Relaxed surfaces of ZrTi5C6 (C2/m)

Miller indices refer to the conventional cell with roughly a = 5.4 Å, b = 9.3 Å, c = 5.4 Å, beta = 109.5°. A slab's termination, or an adsorbate's site, needn't be the most stable one. Unless it was free, the lattice is the bulk crystal's, which may come from another functional.

A (131) slab with H added as an adsorbate (24 C, 1 H, 20 Ti and 4 Zr atoms), relaxed in RPBE with the first 24 atoms held:
49
Lattice="7.0053 0 0 2.8008 8.4074 0 0 0 21.7547" pbc="T T F"
C 2.814 1.405 6.243
C 7.018 0.066 6.28
C 5.603 2.8 6.318
C 1.382 4.142 6.279
C 4.264 5.578 6.276
Zr 2.101 6.307 6.268
C 6.947 7.031 6.289
Ti 4.909 0.727 6.424
Ti 7.69 2.108 6.423
Ti 3.524 3.487 6.418
Ti 6.287 4.884 6.409
Ti 4.922 7.711 6.418
C 4.959 0.681 8.53
Zr 2.801 1.4 8.548
C 7.654 2.118 8.535
Ti 5.61 2.798 8.54
C 3.515 3.555 8.522
Ti 1.407 4.214 8.527
C 6.309 4.905 8.468
Ti 4.191 5.611 8.525
C 2.101 6.308 8.526
Ti 7.017 7.005 8.526
C 4.887 7.657 8.526
Ti 9.801 8.398 8.548
Ti 4.919 0.695 10.71
Ti 0.699 2.086 10.724
C 5.589 2.752 10.743
Ti 3.499 3.502 10.705
C 1.451 4.188 10.727
Zr 6.307 4.907 10.738
C 4.15 5.626 10.733
Ti 9.111 6.322 10.698
C 7.024 7.059 10.739
Ti 4.885 7.715 10.725
C 2.803 8.406 10.725
C 2.794 1.401 10.781
Ti 2.809 1.421 12.836
Ti 5.566 2.767 12.815
Ti 1.462 4.177 12.811
Ti 4.144 5.597 12.809
Ti 6.992 7.06 12.816
C 3.492 3.499 12.924
Zr 0.005 0.002 12.981
C 4.843 0.728 12.969
C 0.724 2.153 12.966
C 2.106 6.245 12.967
C 4.961 7.699 12.954
C 6.294 4.901 13.06
H 6.326 4.907 14.182

A (131) slab with OH added as an adsorbate (24 C, 1 H, 1 O, 20 Ti and 4 Zr atoms), relaxed in RPBE with the first 24 atoms held:
50
Lattice="7.0053 0 0 2.8008 8.4074 0 0 0 21.7547" pbc="T T F"
C 2.814 1.405 6.243
C 7.018 0.066 6.28
C 5.603 2.8 6.318
C 1.382 4.142 6.279
C 4.264 5.578 6.276
Zr 2.101 6.307 6.268
C 6.947 7.031 6.289
Ti 4.909 0.727 6.424
Ti 7.69 2.108 6.423
Ti 3.524 3.487 6.418
Ti 6.287 4.884 6.409
Ti 4.922 7.711 6.418
C 4.959 0.681 8.53
Zr 2.801 1.4 8.548
C 7.654 2.118 8.535
Ti 5.61 2.798 8.54
C 3.515 3.555 8.522
Ti 1.407 4.214 8.527
C 6.309 4.905 8.468
Ti 4.191 5.611 8.525
C 2.101 6.308 8.526
Ti 7.017 7.005 8.526
C 4.887 7.657 8.526
Ti 9.801 8.398 8.548
C 0 0.001 10.698
C 5.598 2.746 10.735
Ti 3.495 3.508 10.713
C 1.454 4.19 10.712
Zr 6.305 4.909 10.704
C 4.145 5.635 10.727
Ti 9.114 6.341 10.732
C 7.034 7.06 10.731
Ti 4.943 0.686 10.751
C 2.785 1.399 10.789
Ti 0.688 2.064 10.757
Ti 4.862 7.72 10.754
Ti 2.833 1.423 12.843
Ti 5.585 2.825 12.833
Ti 1.416 4.2 12.824
Ti 4.194 5.579 12.827
Ti 6.972 7.006 12.834
C 3.512 3.508 12.919
C 4.977 7.676 12.946
C 4.827 0.738 12.96
C 7.727 2.188 12.96
C 6.288 4.904 12.998
C 2.092 6.225 12.958
Zr 0.001 0.003 13.363
O 0.013 0.025 15.335
H 0.132 0.346 16.234

A (131) slab with OH added as an adsorbate (24 C, 1 H, 1 O, 20 Ti and 4 Zr atoms), relaxed in RPBE with the first 24 atoms held:
50
Lattice="7.0053 0 0 2.8008 8.4074 0 0 0 21.7547" pbc="T T F"
C 2.814 1.405 6.243
C 7.018 0.066 6.28
C 5.603 2.8 6.318
C 1.382 4.142 6.279
C 4.264 5.578 6.276
Zr 2.101 6.307 6.268
C 6.947 7.031 6.289
Ti 4.909 0.727 6.424
Ti 7.69 2.108 6.423
Ti 3.524 3.487 6.418
Ti 6.287 4.884 6.409
Ti 4.922 7.711 6.418
C 4.959 0.681 8.53
Zr 2.801 1.4 8.548
C 7.654 2.118 8.535
Ti 5.61 2.798 8.54
C 3.515 3.555 8.522
Ti 1.407 4.214 8.527
C 6.309 4.905 8.468
Ti 4.191 5.611 8.525
C 2.101 6.308 8.526
Ti 7.017 7.005 8.526
C 4.887 7.657 8.526
Ti 9.801 8.398 8.548
Ti 7.698 2.089 10.73
C 5.593 2.758 10.718
Ti 3.499 3.511 10.704
C 1.449 4.188 10.716
Zr 6.31 4.932 10.732
C 4.157 5.626 10.722
Ti 9.089 6.328 10.729
C 7.025 7.057 10.686
Ti 4.912 7.704 10.75
C 9.795 8.4 10.737
Ti 4.911 0.674 10.756
C 2.799 1.39 10.788
Ti 2.82 1.424 12.841
Ti 5.581 2.817 12.827
Ti 1.424 4.178 12.823
Ti 4.17 5.569 12.823
C 4.844 0.78 12.941
C 0.726 2.149 12.948
C 3.498 3.499 12.916
C 2.135 6.199 12.936
C 6.29 4.857 13.027
C 4.928 7.684 12.956
Zr 2.801 8.401 13.007
Ti 6.968 6.977 13.181
O 7.164 7.072 15.054
H 7.453 6.317 15.587

A (131) slab (24 C, 20 Ti and 4 Zr atoms), relaxed in RPBE with the first 24 atoms held:
48
Lattice="7.0053 0 0 2.8008 8.4074 0 0 0 21.7547" pbc="T T F"
C 2.814 1.405 6.243
C 7.018 0.066 6.28
C 5.603 2.8 6.318
C 1.382 4.142 6.279
C 4.264 5.578 6.276
Zr 2.101 6.307 6.268
C 6.947 7.031 6.289
Ti 4.909 0.727 6.424
Ti 7.69 2.108 6.423
Ti 3.524 3.487 6.418
Ti 6.287 4.884 6.409
Ti 4.922 7.711 6.418
C 4.959 0.681 8.53
Zr 2.801 1.4 8.548
C 7.654 2.118 8.535
Ti 5.61 2.798 8.54
C 3.515 3.555 8.522
Ti 1.407 4.214 8.527
C 6.309 4.905 8.468
Ti 4.191 5.611 8.525
C 2.101 6.308 8.526
Ti 7.017 7.005 8.526
C 4.887 7.657 8.526
Ti 9.801 8.398 8.548
Ti 4.917 0.695 10.733
Ti 7.701 2.092 10.732
C 5.593 2.752 10.732
Ti 3.497 3.509 10.715
C 1.453 4.189 10.72
Zr 6.306 4.907 10.707
C 4.149 5.626 10.724
Ti 2.107 6.317 10.709
C 7.021 7.057 10.729
Ti 4.89 7.709 10.732
C 2.801 8.406 10.731
C 2.798 1.401 10.787
Ti 2.821 1.424 12.845
Ti 5.584 2.821 12.834
Ti 1.417 4.199 12.832
Ti 4.197 5.58 12.829
Ti 6.985 7.001 12.835
C 3.505 3.507 12.933
Zr 0.001 0 12.99
C 4.844 0.728 12.971
C 0.721 2.164 12.969
C 6.293 4.902 13.007
C 2.089 6.242 12.968
C 4.96 7.684 12.96

A (10-1) slab with H added as an adsorbate (24 C, 1 H, 20 Ti and 4 Zr atoms), relaxed in RPBE with the first 24 atoms held:
49
Lattice="6.2656 0 0 0 9.3998 0 0 0 21.7507" pbc="T T F"
C 3.123 0 6.242
C 0.008 0 6.319
C 3.179 3.085 6.284
C 6.224 3.08 6.277
Zr 1.569 4.7 6.264
C 3.179 6.315 6.284
C 6.224 6.32 6.277
Ti 1.553 1.542 6.421
Ti 4.711 1.561 6.422
Ti 4.698 4.7 6.404
Ti 4.711 7.839 6.422
Ti 1.553 7.858 6.421
Zr 3.137 0 8.549
C 1.53 1.604 8.527
C 4.74 1.603 8.535
Ti 0.01 3.133 8.522
Ti 3.124 3.135 8.523
C 1.571 4.7 8.519
C 4.697 4.7 8.457
Ti 0.01 6.266 8.522
Ti 3.124 6.265 8.523
C 1.53 7.796 8.527
C 4.74 7.797 8.535
Ti 6.265 0 8.563
C 0 0 10.731
Ti 1.558 1.555 10.709
Ti 4.709 1.56 10.724
C 0.039 3.096 10.733
C 3.097 3.096 10.724
Ti 1.571 4.7 10.683
Zr 4.699 4.7 10.727
C 0.039 6.304 10.732
C 3.097 6.304 10.724
Ti 1.558 7.845 10.709
Ti 4.709 7.84 10.724
C 3.135 0 10.792
Ti 3.142 0 12.842
Ti 0.055 3.123 12.807
Ti 3.095 3.103 12.807
Ti 0.056 6.278 12.807
Ti 3.095 6.298 12.807
C 1.564 4.701 12.919
Zr 6.26 0 12.981
C 1.606 1.619 12.969
C 4.653 1.602 12.959
C 1.606 7.782 12.971
C 4.653 7.799 12.958
C 4.711 4.701 13.064
H 4.682 4.695 14.185

A (10-1) slab with OH added as an adsorbate (24 C, 1 H, 1 O, 20 Ti and 4 Zr atoms), relaxed in RPBE with the first 24 atoms held:
50
Lattice="6.2656 0 0 0 9.3998 0 0 0 21.7507" pbc="T T F"
C 3.123 0 6.242
C 0.008 0 6.319
C 3.179 3.085 6.284
C 6.224 3.08 6.277
Zr 1.569 4.7 6.264
C 3.179 6.315 6.284
C 6.224 6.32 6.277
Ti 1.553 1.542 6.421
Ti 4.711 1.561 6.422
Ti 4.698 4.7 6.404
Ti 4.711 7.839 6.422
Ti 1.553 7.858 6.421
Zr 3.137 0 8.549
C 1.53 1.604 8.527
C 4.74 1.603 8.535
Ti 0.01 3.133 8.522
Ti 3.124 3.135 8.523
C 1.571 4.7 8.519
C 4.697 4.7 8.457
Ti 0.01 6.266 8.522
Ti 3.124 6.265 8.523
C 1.53 7.796 8.527
C 4.74 7.797 8.535
Ti 6.265 0 8.563
C 0.001 0 10.7
Ti 1.542 1.546 10.749
Ti 4.733 1.545 10.747
C 0.038 3.086 10.729
C 3.092 3.1 10.706
Ti 1.575 4.7 10.686
Zr 4.695 4.7 10.703
C 0.038 6.314 10.729
C 3.092 6.3 10.706
Ti 1.542 7.854 10.749
Ti 4.733 7.854 10.746
C 3.139 0 10.802
Ti 3.142 0 12.845
Ti 3.125 3.124 12.821
Ti 0.017 3.161 12.832
Ti 0.017 6.239 12.832
Ti 3.125 6.276 12.822
C 4.646 1.627 12.95
C 1.558 4.7 12.923
C 1.625 1.633 12.959
C 4.725 4.7 13.006
C 1.625 7.767 12.958
C 4.646 7.773 12.951
Zr 0.006 0.001 13.367
O 0.033 0.008 15.34
H 0.399 0.076 16.227

A (10-1) slab with OH added as an adsorbate (24 C, 1 H, 1 O, 20 Ti and 4 Zr atoms), relaxed in RPBE with the first 24 atoms held:
50
Lattice="6.2656 0 0 0 9.3998 0 0 0 21.7507" pbc="T T F"
C 3.123 0 6.242
C 0.008 0 6.319
C 3.179 3.085 6.284
C 6.224 3.08 6.277
Zr 1.569 4.7 6.264
C 3.179 6.315 6.284
C 6.224 6.32 6.277
Ti 1.553 1.542 6.421
Ti 4.711 1.561 6.422
Ti 4.698 4.7 6.404
Ti 4.711 7.839 6.422
Ti 1.553 7.858 6.421
Zr 3.137 0 8.549
C 1.53 1.604 8.527
C 4.74 1.603 8.535
Ti 0.01 3.133 8.522
Ti 3.124 3.135 8.523
C 1.571 4.7 8.519
C 4.697 4.7 8.457
Ti 0.01 6.266 8.522
Ti 3.124 6.265 8.523
C 1.53 7.796 8.527
C 4.74 7.797 8.535
Ti 6.265 0 8.563
Ti 1.555 1.544 10.749
Ti 4.709 1.55 10.749
C 0.05 3.101 10.712
C 3.086 3.099 10.707
Ti 1.569 4.701 10.678
Zr 4.697 4.7 10.684
C 0.048 6.301 10.71
C 3.087 6.302 10.706
Ti 4.709 7.849 10.744
Ti 1.556 7.853 10.749
C 3.132 0.001 10.821
C 6.262 0.002 10.756
Ti 0.017 3.171 12.81
Ti 3.123 3.154 12.809
Ti 0.011 6.239 12.81
Ti 3.127 6.254 12.814
C 4.691 7.653 12.845
C 4.697 1.769 12.853
C 1.573 4.703 12.905
C 1.612 1.597 12.994
C 4.717 4.708 12.992
C 1.61 7.806 12.98
Ti 3.139 9.389 12.981
Zr 6.202 9.397 13.13
O 4.488 0.021 14.686
H 4.431 0.917 15.064

A (10-1) slab (24 C, 20 Ti and 4 Zr atoms), relaxed in RPBE with the first 24 atoms held:
48
Lattice="6.2656 0 0 0 9.3998 0 0 0 21.7507" pbc="T T F"
C 3.123 0 6.242
C 0.008 0 6.319
C 3.179 3.085 6.284
C 6.224 3.08 6.277
Zr 1.569 4.7 6.264
C 3.179 6.315 6.284
C 6.224 6.32 6.277
Ti 1.553 1.542 6.421
Ti 4.711 1.561 6.422
Ti 4.698 4.7 6.404
Ti 4.711 7.839 6.422
Ti 1.553 7.858 6.421
Zr 3.137 0 8.549
C 1.53 1.604 8.527
C 4.74 1.603 8.535
Ti 0.01 3.133 8.522
Ti 3.124 3.135 8.523
C 1.571 4.7 8.519
C 4.697 4.7 8.457
Ti 0.01 6.266 8.522
Ti 3.124 6.265 8.523
C 1.53 7.796 8.527
C 4.74 7.797 8.535
Ti 6.265 0 8.563
C 6.264 0 10.731
Ti 1.559 1.566 10.724
Ti 4.713 1.564 10.723
C 0.04 3.095 10.722
C 3.095 3.096 10.715
Ti 1.571 4.7 10.683
Zr 4.698 4.7 10.699
C 0.04 6.304 10.722
C 3.095 6.303 10.715
Ti 1.559 7.834 10.723
Ti 4.713 7.835 10.723
C 3.138 0 10.793
Ti 3.138 0 12.841
Ti 3.125 3.138 12.825
Ti 0.016 3.157 12.825
Ti 0.016 6.243 12.826
Ti 3.124 6.262 12.826
C 1.564 4.7 12.928
Zr 0.001 0.001 12.982
C 1.611 1.62 12.97
C 4.658 1.616 12.963
C 4.711 4.7 13.006
C 1.611 7.78 12.97
C 4.658 7.784 12.963
